Relaxed surfaces of ZnGeO3 (C2/c)

Miller indices refer to the conventional cell with roughly a = 9.7 Å, b = 9.1 Å, c = 5.2 Å, beta = 101.8°. A slab's termination, or an adsorbate's site, needn't be the most stable one. Unless it was free, the lattice is the bulk crystal's, which may come from another functional.

A (100) slab with Zn2 beyond the crystal's formula (24 Ge, 72 O and 26 Zn atoms), relaxed in r2SCAN:
122
Lattice="9.0717 0 0 0 10.3715 0 0 0 30.4067" pbc="T T F"
O 8.236 9.794 7.381
Zn 0.688 9.119 8.312
Zn 8.224 1.075 8.427
Zn 6.743 9.07 8.458
O 6.481 5.609 8.84
Zn 8.255 6.134 8.865
O 2.163 8.192 8.985
O 6.518 0.441 9.225
O 8.093 2.883 9.22
O 5.039 7.988 9.195
O 3.765 0.128 9.322
O 0.805 0.483 9.344
Zn 6.346 3.761 9.281
O 0.803 5.438 9.275
O 4.828 2.677 9.356
O 3.874 5.261 9.359
O 8.142 8.014 9.409
Ge 5.154 6.303 9.829
Ge 3.511 8.837 9.808
Ge 3.196 3.624 9.914
Ge 5.092 1.044 9.981
Ge 8.324 2.945 10.976
Ge 0.93 5.549 10.983
Ge 0.886 0.415 11.053
Ge 8.243 8.153 11.163
O 6.871 3.775 11.484
O 8.469 1.291 11.6
O 0.643 3.861 11.593
O 5.437 6.331 11.56
O 8.496 6.43 11.589
O 3.672 8.809 11.577
O 0.64 9.072 11.582
O 5.253 1.065 11.728
O 3.738 3.705 11.738
O 2.232 1.159 11.797
O 2.235 6.33 11.757
O 6.865 8.966 11.763
Zn 6.877 0.25 12.827
Zn 5.309 2.834 12.757
Zn 3.704 5.373 12.818
Zn 6.934 5.396 12.751
Zn 2.176 7.987 12.808
Zn 5.361 7.987 12.776
Zn 3.681 0.18 12.85
Zn 2.212 2.84 12.86
O 6.843 1.898 13.896
O 5.419 4.557 13.885
O 6.846 7.024 13.915
O 3.773 7.133 13.886
O 2.212 9.599 13.938
O 5.335 9.724 13.935
O 3.724 1.949 13.955
O 2.202 4.461 14.003
O 0.588 1.601 14.171
O 8.451 4.212 14.168
O 0.572 6.808 14.225
O 8.451 9.373 14.189
Ge 8.226 2.521 14.72
Ge 0.832 10.283 14.715
Ge 0.813 5.122 14.763
Ge 8.184 7.695 14.766
Ge 5.424 4.593 15.64
Ge 3.723 7.166 15.643
Ge 3.704 2.005 15.692
Ge 5.382 9.767 15.687
O 3.948 0.315 16.235
O 5.157 2.915 16.217
O 3.964 5.481 16.181
O 5.156 8.076 16.239
O 2.334 7.827 16.404
O 6.765 0.019 16.511
O 8.273 2.564 16.472
O 2.324 2.689 16.469
O 0.763 5.155 16.52
O 6.761 5.264 16.492
O 8.189 7.731 16.521
O 0.811 10.339 16.451
Zn 2.324 9.448 17.547
Zn 0.854 1.737 17.557
Zn 6.731 1.667 17.58
Zn 2.359 4.301 17.598
Zn 8.247 4.301 17.631
Zn 0.832 6.915 17.589
Zn 6.673 6.892 17.656
Zn 8.299 9.454 17.65
O 2.304 0.758 18.61
O 6.743 3.322 18.644
O 2.301 5.958 18.649
O 8.354 0.851 18.679
O 0.797 8.583 18.669
O 5.138 0.625 18.807
O 3.896 3.216 18.825
O 0.864 3.479 18.83
O 5.112 5.858 18.817
O 8.171 5.957 18.847
O 3.893 8.427 18.814
O 6.736 8.513 18.923
Ge 5.365 4.135 19.244
Ge 3.65 1.502 19.354
Ge 3.606 6.739 19.423
Ge 5.284 9.343 19.43
Ge 8.516 0.873 20.426
Ge 1.34 8.664 20.493
Ge 1.025 3.451 20.598
Ge 8.454 5.985 20.578
O 5.466 4.274 20.998
O 0.662 7.027 21.048
O 3.731 1.433 21.063
O 0.771 1.788 21.085
O 3.733 6.85 21.132
Zn 7.261 8.527 21.126
O 8.779 9.611 21.051
O 7.09 1.475 21.182
O 8.568 4.3 21.211
O 5.515 9.405 21.187
O 2.373 4.096 21.422
Zn 5.353 6.154 21.542
O 7.127 6.679 21.567
Zn 6.864 3.218 21.949
Zn 5.383 0.841 21.98
Zn 3.848 3.169 22.095
O 5.371 2.494 23.026

A (100) slab (24 Ge, 72 O and 24 Zn atoms), relaxed in r2SCAN:
120
Lattice="9.0717 0 0 0 10.3715 0 0 0 28.1931" pbc="T T F"
O 2.764 7.999 7.53
Zn 8.2 1.293 7.599
Zn 0.871 7.855 7.558
O 6.696 0.265 7.8
O 8.33 3.162 7.937
O 1.016 5.942 7.912
Zn 3.009 5.973 7.878
O 2.96 3.698 7.959
O 0.967 0.789 8.106
Zn 2.49 1.905 8.145
O 3.9 0.29 8.184
O 4.94 5.427 8.228
O 8.598 8.862 8.186
O 5.485 2.649 8.281
O 5.274 8.166 8.404
Ge 3.72 8.93 8.668
Ge 5.491 0.962 8.769
Ge 4.417 3.847 8.928
O 7.527 6.622 9.197
Ge 5.814 6.694 9.161
Ge 8.178 3.31 9.63
Ge 1.042 5.724 9.666
Ge 8.286 8.267 9.798
Ge 0.754 0.661 9.876
O 2.738 5.991 9.972
O 8.374 1.614 10.286
O 0.539 4.166 10.295
O 2.238 1.449 10.382
O 3.375 8.98 10.378
O 5.367 0.967 10.534
O 6.822 3.942 10.508
O 4.04 3.663 10.618
O 0.435 7.11 10.603
O 0.484 9.511 10.6
O 6.938 8.916 10.706
O 5.336 6.434 10.815
Zn 3.683 0.213 11.62
Zn 2.296 2.914 11.619
Zn 1.974 8.127 11.555
Zn 6.99 0.224 11.651
Zn 5.47 2.765 11.721
Zn 3.739 5.489 11.66
Zn 6.934 5.349 11.829
Zn 5.526 8.022 11.937
O 2.247 4.489 12.701
O 6.9 1.839 12.784
O 3.708 1.917 12.783
O 5.355 4.547 12.806
O 3.599 7.25 12.755
O 2.265 9.663 12.849
O 5.352 9.762 12.838
O 7.016 6.976 12.851
O 0.614 1.592 13.026
O 8.531 4.208 13.118
O 0.748 6.774 13.231
O 8.525 9.378 13.154
Ge 8.269 2.503 13.602
Ge 0.946 5.062 13.686
Ge 8.356 7.686 13.657
Ge 0.889 10.315 13.654
Ge 3.647 1.973 14.539
Ge 5.251 4.602 14.537
Ge 3.589 7.226 14.508
Ge 5.338 9.785 14.591
O 5.082 2.91 15.039
O 3.788 5.514 14.962
O 5.077 8.08 15.075
O 3.922 0.324 15.167
O 2.271 2.625 15.344
O 6.591 5.312 15.342
O 0.828 0 15.41
O 6.708 0.078 15.409
O 8.255 2.526 15.356
O 0.937 5.038 15.439
O 8.253 7.741 15.387
O 2.289 7.799 15.492
Zn 8.081 4.266 16.256
Zn 6.674 6.939 16.364
Zn 6.618 1.693 16.542
Zn 0.796 6.799 16.533
Zn 8.138 9.523 16.472
Zn 0.852 1.703 16.573
Zn 2.562 4.161 16.638
Zn 2.24 9.374 16.574
O 8.271 5.854 17.378
O 6.669 3.372 17.487
O 4.052 2.777 17.593
O 4.101 5.178 17.591
O 0.496 8.625 17.575
O 8.24 0.95 17.659
O 6.785 8.346 17.685
O 2.298 0.468 17.811
O 1.161 3.308 17.815
O 5.233 0.303 17.907
O 3.996 8.122 17.898
O 1.798 6.297 18.221
Ge 3.782 1.256 18.317
Ge 5.322 4.021 18.395
Ge 3.494 6.564 18.527
Ge 5.429 8.978 18.563
Ge 7.793 5.594 19.032
O 6.081 5.666 18.996
Ge 0.119 8.441 19.265
Ge 8.116 0.954 19.425
Ge 0.816 3.358 19.526
O 8.334 4.122 19.789
O 8.123 9.639 19.912
Zn 2.046 0.012 20.048
O 0.636 1.627 20.009
O 5.01 3.426 20.008
O 8.667 6.861 19.965
O 3.568 1.127 20.087
O 1.575 8.59 20.234
Zn 1.526 6.315 20.315
O 3.52 6.346 20.281
O 5.278 9.126 20.256
O 6.912 1.651 20.393
Zn 5.408 0.623 20.594
Zn 3.665 4.433 20.635
O 1.772 4.289 20.663

A (100) slab with GeZnO beyond the crystal's formula (12 Ge, 34 O and 12 Zn atoms), relaxed in r2SCAN:
58
Lattice="5.1857 0 0 0 9.0717 0 0 0 28.1931" pbc="T T F"
Zn 1.536 0.872 7.761
O 2.18 2.625 7.849
O 2.189 8.271 8.133
O 4.823 0.998 8.194
Zn 4.03 2.767 8.215
O 5.14 4.27 8.207
O 2.636 5.269 8.273
Ge 1.589 4.026 8.811
Ge 4.264 5.932 8.834
Ge 2.168 8.124 9.842
Ge 4.764 0.745 9.949
O 1.287 0.568 10.412
O 3.976 2.213 10.456
O 1.526 3.717 10.539
O 3.842 8.414 10.487
O 4.123 5.339 10.642
O 1.421 6.816 10.649
Zn 4.965 3.754 11.642
Zn 2.371 2.171 11.696
Zn 2.429 5.37 11.723
Zn 4.969 6.852 11.789
O 0.698 2.218 12.749
O 3.25 3.666 12.839
O 0.692 5.309 12.844
O 3.321 6.874 12.879
O 3.531 0.642 13.042
O 0.934 8.496 13.049
Ge 0.037 0.876 13.606
Ge 2.622 8.263 13.605
Ge 3.233 3.66 14.587
Ge 0.647 5.345 14.588
O 2.335 5.111 15.144
O 4.924 3.894 15.151
O 5.134 6.734 15.314
O 2.578 8.299 15.349
O 0.02 0.87 15.354
O 2.571 2.318 15.444
Zn 3.485 6.755 16.404
Zn 0.899 2.365 16.497
Zn 0.84 8.238 16.47
Zn 3.489 0.782 16.551
O 1.848 6.791 17.544
O 4.332 8.269 17.551
O 1.743 0.819 17.654
O 4.479 2.323 17.737
O 4.612 5.194 17.706
O 1.982 3.968 17.781
Ge 3.691 3.791 18.245
Ge 1.101 5.484 18.351
Ge 1.68 0.51 19.382
Ge 4.191 7.676 19.359
O 0.633 8.338 19.92
O 3.314 0.265 19.986
Zn 4.425 1.769 19.978
O 3.631 3.538 19.999
O 1.08 5.337 20.06
O 1.089 1.911 20.344
Zn 1.733 3.664 20.433

A (100) slab with Ge4 beyond the crystal's formula (12 Ge, 24 O and 8 Zn atoms), relaxed in r2SCAN:
44
Lattice="5.1857 0 0 0 9.0717 0 0 0 24.3984" pbc="T T F"
Ge 1.001 3.762 7.432
Ge 3.594 5.31 7.432
Ge 1.634 0.738 7.481
Ge 4.227 8.333 7.481
O 0.109 0.381 8.522
O 2.701 8.69 8.522
O 1.705 2.412 8.573
O 4.609 4.046 8.555
O 2.016 5.026 8.555
O 4.298 6.66 8.573
Zn 0.256 1.893 9.853
Zn 2.847 3.661 9.888
Zn 0.254 5.41 9.888
Zn 2.849 7.178 9.853
O 3.772 2.182 10.841
O 1.179 6.889 10.841
O 1.041 3.663 10.962
O 3.634 5.409 10.962
O 1.385 0.612 11.181
O 3.978 8.459 11.181
Ge 3.08 0.854 11.699
Ge 0.487 8.218 11.699
Ge 1.016 3.682 12.7
Ge 3.609 5.39 12.7
O 2.711 3.924 13.217
O 0.118 5.148 13.217
O 3.055 0.873 13.437
O 0.462 8.199 13.437
O 0.324 2.354 13.557
O 2.917 6.718 13.557
Zn 1.249 0.875 14.51
Zn 3.84 2.643 14.545
Zn 1.247 6.429 14.545
Zn 3.842 8.197 14.51
O 4.672 0.49 15.843
O 2.391 2.124 15.826
O 4.984 6.948 15.826
O 2.08 8.582 15.843
O 3.987 4.154 15.877
O 1.395 4.917 15.877
Ge 2.462 3.798 16.917
Ge 5.055 5.274 16.917
Ge 3.095 0.774 16.966
Ge 0.502 8.298 16.966
